Relaxed crystal structures

Mn5Co6Ga (P-3m1), relaxed in r2SCAN:
{"group": "P-3m1", "cell": {"a": 4.035, "c": 9.908}, "sites": [["Ga", "1a", 0, 0, 0], ["Mn", "1b", 0, 0, 0.5], ["Mn", "2d", "1/3", "2/3", 0.3338], ["Mn", "2d", "1/3", "2/3", 0.8292], ["Co", "2c", 0, 0, 0.2493], ["Co", "2d", "1/3", "2/3", 0.0816], ["Co", "2d", "1/3", "2/3", 0.5837]]}
